Relaxed surfaces of AgAu3 (Pm-3m)

Miller indices refer to the conventional cell with roughly a = 4.1 Å. A slab's termination, or an adsorbate's site, needn't be the most stable one. Unless it was free, the lattice is the bulk crystal's, which may come from another functional.

A (111) slab (4 Ag and 12 Au atoms), relaxed in RPBE:
16
Lattice="5.9352 0 0 2.9676 5.1401 0 0 0 21.6692" pbc="T T F"
Ag 5.935 3.427 7.142
Au 1.489 0.86 7.213
Au 4.446 0.86 7.213
Au 2.968 3.42 7.213
Ag 2.968 1.713 9.635
Au 5.935 1.718 9.635
Au 4.456 4.281 9.635
Au 7.415 4.281 9.635
Ag 0 0 12.034
Au 4.456 2.572 12.034
Au 7.415 2.572 12.034
Au 5.935 5.135 12.034
Au 1.478 0.853 14.457
Au 4.457 0.853 14.457
Au 2.968 3.433 14.457
Ag 5.935 3.427 14.527

A (111) slab with CO2H added as an adsorbate (12 Ag, 36 Au, 1 C, 1 H and 2 O atoms), relaxed in RPBE with the first 24 atoms held:
52
Lattice="8.9029 5.1401 0 0 10.2801 0 0 0 21.6692" pbc="T T F"
Ag 0 3.427 5.892
Ag 5.935 3.427 5.892
Ag 2.968 8.567 5.892
Au 1.489 0.86 5.963
Au 2.968 3.42 5.963
Au 1.478 6 5.963
Au 4.457 6 5.963
Au 7.413 6 5.963
Au 0 8.56 5.963
Au 5.935 8.56 5.963
Au 4.446 11.14 5.963
Au 7.425 11.14 5.963
Au 0 1.718 8.385
Ag 2.968 1.713 8.385
Au 1.48 4.281 8.385
Au 4.456 4.281 8.385
Au 7.415 4.281 8.385
Ag 0 6.853 8.385
Au 2.968 6.858 8.385
Ag 5.935 6.853 8.385
Au 1.488 9.421 8.385
Au 4.447 9.421 8.385
Au 7.423 9.421 8.385
Au 5.935 11.998 8.385
Au 1.479 2.575 10.782
Ag 2.964 5.145 10.777
Au 5.914 5.128 10.782
Ag 8.898 5.141 10.774
Au 1.484 7.735 10.781
Au 4.439 7.728 10.786
Au 7.418 7.712 10.772
Ag 5.921 10.288 10.812
Au 8.898 10.282 10.774
Au 4.453 12.816 10.841
Au 7.398 12.852 10.784
Au 3.002 10.296 10.851
Au 1.389 0.878 13.193
Au 2.905 3.496 13.201
Au 1.474 6.018 13.214
Au 4.428 6.001 13.213
Au 7.395 5.992 13.213
Au 5.947 8.548 13.177
Au 7.439 11.138 13.184
Au 8.889 13.725 13.212
Ag 5.938 3.463 13.272
Ag 2.939 8.548 13.274
Ag 8.875 8.584 13.28
Au 4.401 11.187 13.372
C 4.441 11.072 15.473
O 5.093 12.132 16.048
O 3.932 10.184 16.122
H 5.041 11.992 17.021

A (111) slab with CO2H added as an adsorbate (12 Ag, 36 Au, 1 C, 1 H and 2 O atoms), relaxed in RPBE with the first 24 atoms held:
52
Lattice="8.9029 5.1401 0 0 10.2801 0 0 0 21.6692" pbc="T T F"
Ag 0 3.427 5.892
Ag 5.935 3.427 5.892
Ag 2.968 8.567 5.892
Au 1.489 0.86 5.963
Au 2.968 3.42 5.963
Au 1.478 6 5.963
Au 4.457 6 5.963
Au 7.413 6 5.963
Au 0 8.56 5.963
Au 5.935 8.56 5.963
Au 4.446 11.14 5.963
Au 7.425 11.14 5.963
Au 0 1.718 8.385
Ag 2.968 1.713 8.385
Au 1.48 4.281 8.385
Au 4.456 4.281 8.385
Au 7.415 4.281 8.385
Ag 0 6.853 8.385
Au 2.968 6.858 8.385
Ag 5.935 6.853 8.385
Au 1.488 9.421 8.385
Au 4.447 9.421 8.385
Au 7.423 9.421 8.385
Au 5.935 11.998 8.385
Au 1.487 2.578 10.834
Au 4.427 2.591 10.834
Au 0.007 5.112 10.811
Ag 2.969 5.123 10.808
Au 5.935 5.136 10.775
Au 1.485 7.707 10.764
Au 4.457 7.707 10.768
Au 7.458 7.716 10.822
Au 2.975 10.273 10.771
Ag 5.942 10.277 10.77
Au 7.41 12.843 10.772
Ag 8.899 15.413 10.769
Au 2.997 3.389 13.242
Au 1.501 6.049 13.163
Au 4.478 6.011 13.181
Au 7.429 5.954 13.195
Au 5.941 8.562 13.195
Au 1.478 11.028 13.163
Au 4.474 11.069 13.195
Au 7.397 11.139 13.188
Au 8.89 13.687 13.214
Ag 0.007 3.416 13.35
Ag 2.986 8.54 13.282
Ag 5.957 13.697 13.268
O 2.795 3.425 15.529
O 0.494 3.424 15.619
C 1.657 3.43 16.104
H 1.719 3.44 17.216

A (111) slab with CO2H added as an adsorbate (12 Ag, 36 Au, 1 C, 1 H and 2 O atoms), relaxed in RPBE with the first 24 atoms held:
52
Lattice="8.9029 5.1401 0 0 10.2801 0 0 0 21.6692" pbc="T T F"
Ag 0 3.427 5.892
Ag 5.935 3.427 5.892
Ag 2.968 8.567 5.892
Au 1.489 0.86 5.963
Au 2.968 3.42 5.963
Au 1.478 6 5.963
Au 4.457 6 5.963
Au 7.413 6 5.963
Au 0 8.56 5.963
Au 5.935 8.56 5.963
Au 4.446 11.14 5.963
Au 7.425 11.14 5.963
Au 0 1.718 8.385
Ag 2.968 1.713 8.385
Au 1.48 4.281 8.385
Au 4.456 4.281 8.385
Au 7.415 4.281 8.385
Ag 0 6.853 8.385
Au 2.968 6.858 8.385
Ag 5.935 6.853 8.385
Au 1.488 9.421 8.385
Au 4.447 9.421 8.385
Au 7.423 9.421 8.385
Au 5.935 11.998 8.385
Au 1.476 2.554 10.808
Au 4.456 2.582 10.774
Au 0.001 5.132 10.774
Ag 2.972 5.139 10.767
Au 5.972 5.149 10.828
Au 1.496 7.706 10.77
Au 4.449 7.722 10.774
Au 7.429 7.694 10.808
Ag 0.001 10.275 10.814
Au 2.933 10.289 10.827
Ag 5.933 10.28 10.767
Au 7.409 12.846 10.77
Au 0.001 8.48 13.148
Ag 0.001 3.466 13.231
Au 3.007 3.465 13.187
Au 1.496 5.973 13.214
Au 4.413 6.014 13.196
Au 7.395 5.998 13.219
Au 5.899 8.605 13.187
Au 1.511 11.138 13.219
Au 7.41 11.113 13.214
Au 4.493 11.154 13.195
Ag 2.962 8.552 13.265
Ag 5.944 13.692 13.266
O 1.159 0.9 15.524
O 7.755 6.046 15.524
C 0.006 0.899 16.051
H 0.006 0.896 17.165
